Relaxed surfaces of CoSiCu2S4 (I-42m)

Miller indices refer to the conventional cell with roughly a = 5.2 Å, c = 10.2 Å. A slab's termination, or an adsorbate's site, needn't be the most stable one. Unless it was free, the lattice is the bulk crystal's, which may come from another functional.

A (001) slab with CO added as an adsorbate (1 C, 4 Co, 8 Cu, 1 O, 16 S and 4 Si atoms), relaxed in r2SCAN+rVV10 with the first 22 atoms held:
34
Lattice="5.1775 0 0 0 10.3549 0 0 0 24.5125" pbc="T T F"
Cu 5.177 2.588 6.855
Cu 5.177 7.765 6.855
S 3.796 1.03 7.1
S 1.381 4.146 7.102
S 3.796 6.207 7.1
S 1.381 9.323 7.102
Si 0 -0.001 8.399
Co 2.59 2.587 8.368
Si 0 5.177 8.399
Co 2.59 7.764 8.368
S 1.21 1.265 9.677
S 3.967 3.911 9.677
S 1.21 6.443 9.677
S 3.967 9.089 9.677
Cu 2.59 0 10.944
Cu 2.59 5.177 10.944
Cu 0.001 2.589 11.068
Cu 0.001 7.767 11.068
S 3.799 1.324 12.335
S 1.378 3.855 12.335
S 3.799 6.501 12.335
S 1.378 9.032 12.335
Si 2.591 2.609 13.604
Co 0 5.198 13.615
Si 2.601 7.748 13.614
Co 5.176 10.353 13.647
S 1.2 1.578 14.905
S 3.859 3.782 14.869
S 1.282 6.641 14.886
S 3.968 8.797 14.917
Cu 2.581 0.009 15.134
Cu 2.122 4.821 15.822
C 1.303 4.125 17.286
O 0.789 3.687 18.197

A (001) slab (4 Co, 8 Cu, 16 S and 4 Si atoms), relaxed in r2SCAN+rVV10 with the first 22 atoms held:
32
Lattice="5.1775 0 0 0 10.3549 0 0 0 24.5125" pbc="T T F"
Cu 5.177 2.588 6.855
Cu 5.177 7.765 6.855
S 3.796 1.03 7.1
S 1.381 4.146 7.102
S 3.796 6.207 7.1
S 1.381 9.323 7.102
Si 0 -0.001 8.399
Co 2.59 2.587 8.368
Si 0 5.177 8.399
Co 2.59 7.764 8.368
S 1.21 1.265 9.677
S 3.967 3.911 9.677
S 1.21 6.443 9.677
S 3.967 9.089 9.677
Cu 2.59 0 10.944
Cu 2.59 5.177 10.944
Cu 0.001 2.589 11.068
Cu 0.001 7.767 11.068
S 3.799 1.324 12.335
S 1.378 3.855 12.335
S 3.799 6.501 12.335
S 1.378 9.032 12.335
Co 0.001 0.002 13.644
Si 2.588 2.589 13.613
Co 0.002 5.179 13.645
Si 2.59 7.767 13.612
S 1.206 1.559 14.911
S 3.968 3.621 14.912
S 1.208 6.737 14.912
S 3.97 8.799 14.91
Cu 2.588 0.002 15.154
Cu 2.581 5.173 15.162

A (001) slab (4 Co, 8 Cu, 16 S and 4 Si atoms), relaxed in HSE06+D4 with the first 22 atoms held:
32
Lattice="5.1775 0 0 0 10.3549 0 0 0 24.5125" pbc="T T F"
Cu 5.177 2.588 6.855
Cu 5.177 7.765 6.855
S 3.796 1.03 7.1
S 1.381 4.146 7.102
S 3.796 6.207 7.1
S 1.381 9.323 7.102
Si 0 -0.001 8.399
Co 2.59 2.587 8.368
Si 0 5.177 8.399
Co 2.59 7.764 8.368
S 1.21 1.265 9.677
S 3.967 3.911 9.677
S 1.21 6.443 9.677
S 3.967 9.089 9.677
Cu 2.59 0 10.944
Cu 2.59 5.177 10.944
Cu 0.001 2.589 11.068
Cu 0.001 7.767 11.068
S 3.799 1.324 12.335
S 1.378 3.855 12.335
S 3.799 6.501 12.335
S 1.378 9.032 12.335
Si 2.588 2.589 13.588
Si 2.588 7.767 13.588
Co 5.177 0 13.655
Co 5.177 5.178 13.655
S 1.227 1.58 14.908
S 3.95 3.598 14.909
S 1.227 6.758 14.908
S 3.95 8.775 14.909
Cu 2.588 0 15.25
Cu 2.588 5.178 15.25

A (001) slab with CO added as an adsorbate (1 C, 4 Co, 8 Cu, 1 O, 16 S and 4 Si atoms), relaxed in HSE06+D4 with the first 22 atoms held:
34
Lattice="5.1775 0 0 0 10.3549 0 0 0 24.5125" pbc="T T F"
Cu 5.177 2.588 6.855
Cu 5.177 7.765 6.855
S 3.796 1.03 7.1
S 1.381 4.146 7.102
S 3.796 6.207 7.1
S 1.381 9.323 7.102
Si 0 -0.001 8.399
Co 2.59 2.587 8.368
Si 0 5.177 8.399
Co 2.59 7.764 8.368
S 1.21 1.265 9.677
S 3.967 3.911 9.677
S 1.21 6.443 9.677
S 3.967 9.089 9.677
Cu 2.59 0 10.944
Cu 2.59 5.177 10.944
Cu 0.001 2.589 11.068
Cu 0.001 7.767 11.068
S 3.799 1.324 12.335
S 1.378 3.855 12.335
S 3.799 6.501 12.335
S 1.378 9.032 12.335
Si 2.592 2.607 13.58
Co 5.175 5.198 13.631
Si 2.597 7.746 13.59
Co 5.175 10.352 13.658
S 1.223 1.599 14.905
S 3.855 3.738 14.873
S 1.297 6.668 14.891
S 3.948 8.774 14.914
Cu 2.591 0.016 15.231
Cu 2.163 4.848 15.843
C 1.306 4.142 17.325
O 0.782 3.709 18.222
